Relaxed crystal structures

MgGa2I8 (C2/m), relaxed in r2SCAN+rVV10:
{"group": "C2/m", "cell": {"a": 14.526, "b": 8.681, "c": 6.839, "beta": 91.88}, "sites": [["Mg", "2a", 0, 0, 0], ["Ga", "4i", 0.1743, 0, 0.6172], ["I", "4i", 0.1755, 0, 0.2422], ["I", "4i", 0.3395, 0, 0.7385], ["I", "8j", 0.0831, 0.231, 0.7559]]}

MgGa2Se4 (I-4), relaxed in r2SCAN+rVV10:
{"group": "I-4", "cell": {"a": 5.715, "c": 10.753}, "sites": [["Mg", "2a", 0, 0, 0], ["Ga", "2b", 0, 0, 0.5], ["Ga", "2c", 0, 0.5, 0.25], ["Se", "8g", 0.2693, 0.2553, 0.1357]]}

MgGa2Se4 (R-3m), relaxed in r2SCAN+rVV10:
{"group": "R-3m", "cell": {"a": 3.885, "c": 38.582}, "sites": [["Mg", "3a", 0, 0, 0], ["Ga", "6c", 0, 0, 0.237], ["Se", "6c", 0, 0, 0.2968], ["Se", "6c", 0, 0, 0.1243]]}

MgGa2S4 (I-4), relaxed in r2SCAN+rVV10:
{"group": "I-4", "cell": {"a": 5.485, "c": 10.164}, "sites": [["Mg", "2a", 0, 0, 0], ["Ga", "2b", 0, 0, 0.5], ["Ga", "2c", 0, 0.5, 0.25], ["S", "8g", 0.2634, 0.2627, 0.133]]}

MgGa2Br8 (C2/m), relaxed in r2SCAN+rVV10:
{"group": "C2/m", "cell": {"a": 13.318, "b": 8.053, "c": 6.291, "beta": 92.79}, "sites": [["Mg", "2a", 0, 0, 0], ["Ga", "4i", 0.1775, 0, 0.6222], ["Br", "4i", 0.1741, 0, 0.2485], ["Br", "4i", 0.3426, 0, 0.7392], ["Br", "8j", 0.0852, 0.2255, 0.7581]]}

MgInGaS4 (I-4), relaxed in r2SCAN+rVV10:
{"group": "I-4", "cell": {"a": 5.45, "c": 10.902}, "sites": [["Mg", "2a", 0, 0, 0], ["Ga", "2b", 0, 0, 0.5], ["In", "2c", 0, 0.5, 0.25], ["S", "8g", 0.2808, 0.2456, 0.1256]]}

MgGa2Br8 (P-3m1), relaxed in r2SCAN+rVV10:
{"group": "P-3m1", "cell": {"a": 7.482, "c": 6.552}, "sites": [["Mg", "1a", 0, 0, 0], ["Ga", "2d", "1/3", "2/3", 0.0997], ["Br", "2d", "1/3", "2/3", 0.7542], ["Br", "6i", 0.1661, 0.8339, 0.2512]]}

MgGa2Br8 (P-3), relaxed in r2SCAN+rVV10:
{"group": "P-3", "cell": {"a": 6.589, "c": 9.385}, "sites": [["Mg", "1a", 0, 0, 0], ["Ga", "2d", "1/3", "2/3", 0.2542], ["Br", "2d", "1/3", "2/3", 0.4952], ["Br", "6g", 0.3341, 0.006, 0.1667]]}

MgGa2S4 (I-42m), relaxed in r2SCAN+rVV10:
{"group": "I-42m", "cell": {"a": 5.175, "c": 11.297}, "sites": [["Mg", "2a", 0, 0, 0], ["Ga", "4d", 0, 0.5, 0.25], ["S", "8i", 0.2665, 0.2665, 0.1286]]}

MgInGaS4 (R3m), relaxed in r2SCAN+rVV10:
{"group": "R3m", "cell": {"a": 3.791, "c": 37.331}, "sites": [["Mg", "3a", 0, 0, 0], ["Ga", "3a", 0, 0, 0.7608], ["In", "3a", 0, 0, 0.2343], ["S", "3a", 0, 0, 0.7022], ["S", "3a", 0, 0, 0.1194], ["S", "3a", 0, 0, 0.2978], ["S", "3a", 0, 0, 0.8693]]}

MgGa2Br8 (P-1), relaxed in r2SCAN+rVV10:
{"group": "P-1", "cell": {"a": 7.886, "b": 6.722, "c": 6.288, "alpha": 88.79, "beta": 91.87, "gamma": 90.72}, "sites": [["Mg", "1a", 0, 0, 0], ["Ga", "2i", 0.2582, 0.8257, 0.6186], ["Br", "2i", 0.2528, 0.8218, 0.2449], ["Br", "2i", 0.4938, 0.6664, 0.7482], ["Br", "2i", 0.2388, 0.1516, 0.7544], ["Br", "2i", 0.0051, 0.6809, 0.7548]]}

MgGa2Br8 (I-4m2), relaxed in r2SCAN+rVV10:
{"group": "I-4m2", "cell": {"a": 7.794, "c": 11.635}, "sites": [["Mg", "2a", 0, 0, 0], ["Ga", "4e", 0, 0, 0.2876], ["Br", "8i", 0.2348, 0, 0.1473], ["Br", "8i", 0.2561, 0, 0.618]]}
